Relaxed structures from a DFT study of Nb(CH3O) adsorbed on Si-terminated NbSi2(10-12)

They can include metastable forms and reference structures, such as a clean host or a free molecule. Learned potentials proposed many of the starting structures, and made any amorphous part.

A slab (CH3Nb28OSi60), relaxed in rev-vdW-DF2 with the first 45 atoms held:
93
Lattice="14.3393 0 0 -4.658 10.7008 0 0 0 25" pbc="T T F"
Si 10.837 1.617 6
Si 6.56 2.243 6.037
Si -0.275 5.184 6
Si 9.787 5.81 6.037
Si 2.952 8.751 6
Si -1.325 9.377 6.037
Si 13.782 0.504 6.487
Si 2.67 4.071 6.487
Si 5.897 7.638 6.487
Nb 8.364 0.541 6.881
Si 4.105 1.081 6.863
Nb 11.592 4.108 6.881
Si 7.332 4.648 6.863
Nb 0.479 7.674 6.881
Si 10.559 8.215 6.863
Nb 0.284 2.986 7.313
Nb 3.511 6.553 7.313
Nb 6.738 10.12 7.313
Nb 1.702 0.082 7.744
Nb 4.929 3.648 7.744
Nb 8.156 7.215 7.744
Si 9.119 3.031 7.763
Si -1.993 6.598 7.763
Si 1.234 10.165 7.763
Si 12.238 1.901 8.138
Si 1.126 5.468 8.138
Si 4.353 9.035 8.138
Si 6.803 2.023 8.588
Si 2.526 2.649 8.626
Si 10.03 5.59 8.588
Si 5.753 6.216 8.626
Si -1.082 9.157 8.588
Si 8.981 9.783 8.626
Si 9.748 0.911 9.076
Si -1.364 4.478 9.076
Si 1.863 8.045 9.076
Nb 4.331 0.947 9.47
Si 0.071 1.487 9.451
Nb 7.558 4.514 9.47
Si 3.298 5.054 9.451
Nb 10.785 8.081 9.47
Si 6.525 8.621 9.451
Nb 10.589 3.393 9.901
Nb -0.523 6.96 9.901
Nb 2.704 10.526 9.901
Nb 12.001 0.494 10.321
Si 5.09 3.418 10.319
Nb 0.894 4.072 10.325
Si 8.316 6.986 10.319
Nb 4.124 7.602 10.302
Si -2.807 10.557 10.323
Si 8.222 2.303 10.73
Si 11.451 5.866 10.718
Si 0.319 9.422 10.708
Si 12.836 3.073 11.182
Si 5.965 5.983 11.231
Si 1.717 6.604 11.17
Si 4.956 10.202 11.178
Si 2.721 2.43 11.264
Si 9.18 9.566 11.266
Si 5.721 1.317 11.707
Si 8.926 4.887 11.719
Si -2.18 8.455 11.706
Nb 0.308 1.384 12.046
Nb 3.554 4.952 12.036
Nb 6.762 8.513 12.029
Si 2.518 9.008 11.979
Si 10.44 1.908 12.217
Si -0.652 5.478 12.252
Nb 3.361 0.2 12.42
Nb 6.576 3.767 12.41
Nb 9.812 7.335 12.407
Si 12.246 0.279 12.947
Nb 7.947 0.84 12.883
Nb 11.18 4.453 12.873
Nb 0.097 8.045 12.9
Si 1.164 3.871 12.955
Si 4.358 7.441 12.953
Si 4.204 2.64 13.209
Si 7.396 6.217 13.197
Si -3.673 9.777 13.218
Si 12.867 2.671 13.59
Si 8.9 3.283 13.616
Si 1.932 6.374 13.591
Si -2.203 6.87 13.61
Si 5.033 9.766 13.6
Si 0.913 10.418 13.699
Nb 2.742 8.852 14.586
O 3.002 8.57 16.427
C 3.379 8.361 17.765
H 4.477 8.39 17.856
H 3.014 7.379 18.104
H 2.943 9.146 18.401

A slab (CH3Nb28OSi60), relaxed in rev-vdW-DF2 with the first 45 atoms held:
93
Lattice="14.3393 0 0 -4.658 10.7008 0 0 0 25" pbc="T T F"
Si 10.837 1.617 6
Si 6.56 2.243 6.037
Si -0.275 5.184 6
Si 9.787 5.81 6.037
Si 2.952 8.751 6
Si -1.325 9.377 6.037
Si 13.782 0.504 6.487
Si 2.67 4.071 6.487
Si 5.897 7.638 6.487
Nb 8.364 0.541 6.881
Si 4.105 1.081 6.863
Nb 11.592 4.108 6.881
Si 7.332 4.648 6.863
Nb 0.479 7.674 6.881
Si 10.559 8.215 6.863
Nb 0.284 2.986 7.313
Nb 3.511 6.553 7.313
Nb 6.738 10.12 7.313
Nb 1.702 0.082 7.744
Nb 4.929 3.648 7.744
Nb 8.156 7.215 7.744
Si 9.119 3.031 7.763
Si -1.993 6.598 7.763
Si 1.234 10.165 7.763
Si 12.238 1.901 8.138
Si 1.126 5.468 8.138
Si 4.353 9.035 8.138
Si 6.803 2.023 8.588
Si 2.526 2.649 8.626
Si 10.03 5.59 8.588
Si 5.753 6.216 8.626
Si -1.082 9.157 8.588
Si 8.981 9.783 8.626
Si 9.748 0.911 9.076
Si -1.364 4.478 9.076
Si 1.863 8.045 9.076
Nb 4.331 0.947 9.47
Si 0.071 1.487 9.451
Nb 7.558 4.514 9.47
Si 3.298 5.054 9.451
Nb 10.785 8.081 9.47
Si 6.525 8.621 9.451
Nb 10.589 3.393 9.901
Nb -0.523 6.96 9.901
Nb 2.704 10.526 9.901
Nb 12.006 0.505 10.325
Si 5.089 3.419 10.319
Nb 0.897 4.035 10.303
Si 8.306 6.99 10.323
Nb 4.115 7.628 10.321
Si -2.795 10.552 10.319
Si 8.224 2.299 10.718
Si 11.432 5.856 10.708
Si 0.336 9.437 10.73
Si 2.738 2.416 11.231
Si 12.829 3.038 11.17
Si 1.729 6.635 11.178
Si 4.951 10.207 11.181
Si 5.953 6 11.267
Si 9.175 9.563 11.264
Si 5.699 1.32 11.719
Si 8.933 4.888 11.706
Si -2.164 8.451 11.707
Nb 0.327 1.384 12.036
Nb 3.534 4.946 12.029
Si -0.709 5.442 11.979
Nb 6.762 8.518 12.046
Si 2.554 9.042 12.218
Si 10.461 1.911 12.252
Nb 3.349 0.199 12.41
Nb 6.586 3.768 12.407
Nb 9.815 7.334 12.42
Nb 7.953 0.886 12.874
Nb 11.21 4.479 12.9
Si 4.361 7.412 12.947
Nb 0.062 7.974 12.883
Si 12.276 0.304 12.955
Si 1.13 3.873 12.953
Si 4.169 2.65 13.197
Si 7.44 6.21 13.218
Si -3.681 9.774 13.209
Si 13.043 2.805 13.591
Si 8.909 3.303 13.61
Si 1.804 6.198 13.601
Si 4.98 9.802 13.589
Si 1.015 10.417 13.616
Si -2.314 6.852 13.7
Nb -0.486 5.282 14.586
O -0.231 4.986 16.426
C 0.131 4.744 17.763
H 1.203 4.953 17.907
H -0.069 3.691 18.017
H -0.457 5.393 18.43

A slab (CH3Nb28OSi60), relaxed in rev-vdW-DF2 with the first 45 atoms held:
93
Lattice="14.3393 0 0 -4.658 10.7008 0 0 0 25" pbc="T T F"
Si 10.837 1.617 6
Si 6.56 2.243 6.037
Si -0.275 5.184 6
Si 9.787 5.81 6.037
Si 2.952 8.751 6
Si -1.325 9.377 6.037
Si 13.782 0.504 6.487
Si 2.67 4.071 6.487
Si 5.897 7.638 6.487
Nb 8.364 0.541 6.881
Si 4.105 1.081 6.863
Nb 11.592 4.108 6.881
Si 7.332 4.648 6.863
Nb 0.479 7.674 6.881
Si 10.559 8.215 6.863
Nb 0.284 2.986 7.313
Nb 3.511 6.553 7.313
Nb 6.738 10.12 7.313
Nb 1.702 0.082 7.744
Nb 4.929 3.648 7.744
Nb 8.156 7.215 7.744
Si 9.119 3.031 7.763
Si -1.993 6.598 7.763
Si 1.234 10.165 7.763
Si 12.238 1.901 8.138
Si 1.126 5.468 8.138
Si 4.353 9.035 8.138
Si 6.803 2.023 8.588
Si 2.526 2.649 8.626
Si 10.03 5.59 8.588
Si 5.753 6.216 8.626
Si -1.082 9.157 8.588
Si 8.981 9.783 8.626
Si 9.748 0.911 9.076
Si -1.364 4.478 9.076
Si 1.863 8.045 9.076
Nb 4.331 0.947 9.47
Si 0.071 1.487 9.451
Nb 7.558 4.514 9.47
Si 3.298 5.054 9.451
Nb 10.785 8.081 9.47
Si 6.525 8.621 9.451
Nb 10.589 3.393 9.901
Nb -0.523 6.96 9.901
Nb 2.704 10.526 9.901
Si 5.092 3.414 10.317
Si 8.301 6.986 10.325
Nb 4.111 7.625 10.31
Si -2.8 10.556 10.333
Nb 12.013 0.51 10.393
Nb 0.891 4.052 10.4
Si 8.18 2.304 10.708
Si 11.396 5.873 10.714
Si 0.328 9.433 10.725
Si 2.805 2.393 11.139
Si 9.238 9.535 11.144
Si 12.823 3.06 11.229
Si 5.972 6 11.234
Si 1.738 6.645 11.182
Si 4.966 10.221 11.215
Si 5.705 1.304 11.696
Si 8.896 4.903 11.713
Si -2.181 8.445 11.721
Nb 3.586 4.949 12.02
Si -0.762 5.648 12.005
Nb 6.755 8.493 12.038
Nb 0.319 1.387 12.05
Si 10.314 1.909 12.121
Si 2.568 9.02 12.223
Nb 3.336 0.207 12.43
Nb 6.554 3.767 12.413
Nb 9.79 7.34 12.423
Nb 7.937 0.877 12.876
Nb 11.13 4.426 12.859
Si 4.387 7.324 12.948
Nb 0.062 8.009 12.889
Si 1.752 3.409 13.106
Si 7.38 6.18 13.237
Si 8.089 10.415 13.179
Si 4.198 2.625 13.259
Si -3.739 9.773 13.259
Si 12.331 1.982 13.531
Si 1.572 5.929 13.477
Si 8.86 3.291 13.612
Si 4.85 9.661 13.584
Si 1.005 10.423 13.605
Si -2.232 6.832 13.699
Nb -0.597 4.055 13.913
O -0.494 4.394 15.761
H -0.638 6.295 16.555
C -0.551 5.243 16.881
H -1.423 4.982 17.5
H 0.366 5.124 17.478

A slab (CH3Nb28OSi60), relaxed in rev-vdW-DF2 with the first 45 atoms held:
93
Lattice="14.3393 0 0 -4.658 10.7008 0 0 0 25" pbc="T T F"
Si 10.837 1.617 6
Si 6.56 2.243 6.037
Si -0.275 5.184 6
Si 9.787 5.81 6.037
Si 2.952 8.751 6
Si -1.325 9.377 6.037
Si 13.782 0.504 6.487
Si 2.67 4.071 6.487
Si 5.897 7.638 6.487
Nb 8.364 0.541 6.881
Si 4.105 1.081 6.863
Nb 11.592 4.108 6.881
Si 7.332 4.648 6.863
Nb 0.479 7.674 6.881
Si 10.559 8.215 6.863
Nb 0.284 2.986 7.313
Nb 3.511 6.553 7.313
Nb 6.738 10.12 7.313
Nb 1.702 0.082 7.744
Nb 4.929 3.648 7.744
Nb 8.156 7.215 7.744
Si 9.119 3.031 7.763
Si -1.993 6.598 7.763
Si 1.234 10.165 7.763
Si 12.238 1.901 8.138
Si 1.126 5.468 8.138
Si 4.353 9.035 8.138
Si 6.803 2.023 8.588
Si 2.526 2.649 8.626
Si 10.03 5.59 8.588
Si 5.753 6.216 8.626
Si -1.082 9.157 8.588
Si 8.981 9.783 8.626
Si 9.748 0.911 9.076
Si -1.364 4.478 9.076
Si 1.863 8.045 9.076
Nb 4.331 0.947 9.47
Si 0.071 1.487 9.451
Nb 7.558 4.514 9.47
Si 3.298 5.054 9.451
Nb 10.785 8.081 9.47
Si 6.525 8.621 9.451
Nb 10.589 3.393 9.901
Nb -0.523 6.96 9.901
Nb 2.704 10.526 9.901
Si 5.092 3.414 10.317
Si 8.301 6.985 10.324
Nb 4.111 7.625 10.31
Si -2.8 10.556 10.333
Nb 12.013 0.51 10.393
Nb 0.891 4.052 10.401
Si 8.18 2.304 10.708
Si 11.395 5.873 10.714
Si 0.328 9.433 10.725
Si 2.806 2.393 11.138
Si 9.238 9.535 11.144
Si 12.823 3.06 11.228
Si 5.972 5.999 11.234
Si 1.738 6.646 11.183
Si 4.966 10.221 11.216
Si 5.705 1.304 11.695
Si 8.897 4.903 11.713
Si -2.181 8.445 11.72
Nb 0.319 1.386 12.05
Nb 3.586 4.949 12.02
Si -0.765 5.65 12.006
Nb 6.755 8.492 12.038
Si 10.313 1.909 12.121
Si 2.568 9.02 12.224
Nb 3.336 0.208 12.43
Nb 6.554 3.767 12.413
Nb 9.79 7.34 12.423
Nb 7.937 0.877 12.876
Nb 11.13 4.426 12.859
Si 4.387 7.324 12.948
Nb 0.061 8.01 12.889
Si 1.755 3.404 13.106
Si 7.38 6.18 13.237
Si 8.09 10.413 13.18
Si 4.199 2.625 13.259
Si -3.739 9.773 13.26
Si 12.331 1.98 13.53
Si 1.567 5.922 13.475
Si 8.86 3.291 13.613
Si 4.851 9.662 13.584
Si 1.005 10.423 13.605
Si -2.233 6.835 13.7
Nb -0.596 4.053 13.908
O -0.496 4.399 15.757
H 0.206 6.096 16.695
C -0.519 5.279 16.854
H -1.526 5.713 16.967
H -0.255 4.728 17.769

A slab (CH3Nb28OSi60), relaxed in rev-vdW-DF2 with the first 45 atoms held:
93
Lattice="14.3393 0 0 -4.658 10.7008 0 0 0 25" pbc="T T F"
Si 10.837 1.617 6
Si 6.56 2.243 6.037
Si -0.275 5.184 6
Si 9.787 5.81 6.037
Si 2.952 8.751 6
Si -1.325 9.377 6.037
Si 13.782 0.504 6.487
Si 2.67 4.071 6.487
Si 5.897 7.638 6.487
Nb 8.364 0.541 6.881
Si 4.105 1.081 6.863
Nb 11.592 4.108 6.881
Si 7.332 4.648 6.863
Nb 0.479 7.674 6.881
Si 10.559 8.215 6.863
Nb 0.284 2.986 7.313
Nb 3.511 6.553 7.313
Nb 6.738 10.12 7.313
Nb 1.702 0.082 7.744
Nb 4.929 3.648 7.744
Nb 8.156 7.215 7.744
Si 9.119 3.031 7.763
Si -1.993 6.598 7.763
Si 1.234 10.165 7.763
Si 12.238 1.901 8.138
Si 1.126 5.468 8.138
Si 4.353 9.035 8.138
Si 6.803 2.023 8.588
Si 2.526 2.649 8.626
Si 10.03 5.59 8.588
Si 5.753 6.216 8.626
Si -1.082 9.157 8.588
Si 8.981 9.783 8.626
Si 9.748 0.911 9.076
Si -1.364 4.478 9.076
Si 1.863 8.045 9.076
Nb 4.331 0.947 9.47
Si 0.071 1.487 9.451
Nb 7.558 4.514 9.47
Si 3.298 5.054 9.451
Nb 10.785 8.081 9.47
Si 6.525 8.621 9.451
Nb 10.589 3.393 9.901
Nb -0.523 6.96 9.901
Nb 2.704 10.526 9.901
Nb 12.006 0.505 10.325
Si 5.088 3.419 10.319
Nb 0.897 4.035 10.302
Si 8.306 6.99 10.323
Nb 4.115 7.628 10.321
Si -2.795 10.552 10.319
Si 8.224 2.299 10.718
Si 11.432 5.856 10.709
Si 0.336 9.437 10.73
Si 2.738 2.416 11.231
Si 12.829 3.038 11.169
Si 1.728 6.635 11.179
Si 4.951 10.207 11.182
Si 5.953 6 11.266
Si 9.175 9.563 11.264
Si 5.699 1.32 11.719
Si 8.933 4.888 11.706
Si -2.164 8.451 11.707
Nb 0.327 1.384 12.036
Nb 3.534 4.946 12.03
Si -0.708 5.442 11.979
Nb 6.762 8.518 12.046
Si 2.554 9.042 12.217
Si 10.46 1.911 12.251
Nb 3.349 0.199 12.41
Nb 6.585 3.768 12.407
Nb 9.815 7.334 12.42
Nb 7.953 0.886 12.874
Nb 11.21 4.479 12.9
Si 4.361 7.41 12.948
Nb 0.062 7.974 12.882
Si 12.276 0.303 12.955
Si 1.129 3.871 12.953
Si 4.169 2.65 13.197
Si 7.439 6.21 13.218
Si -3.681 9.774 13.209
Si 13.039 2.8 13.589
Si 8.909 3.304 13.61
Si 1.8 6.194 13.602
Si 4.977 9.799 13.589
Si 1.016 10.417 13.616
Si -2.313 6.853 13.7
Nb -0.492 5.276 14.586
O -0.253 4.964 16.425
C 0.07 4.687 17.765
H 1.141 4.874 17.94
H -0.154 3.632 17.99
H -0.524 5.331 18.431
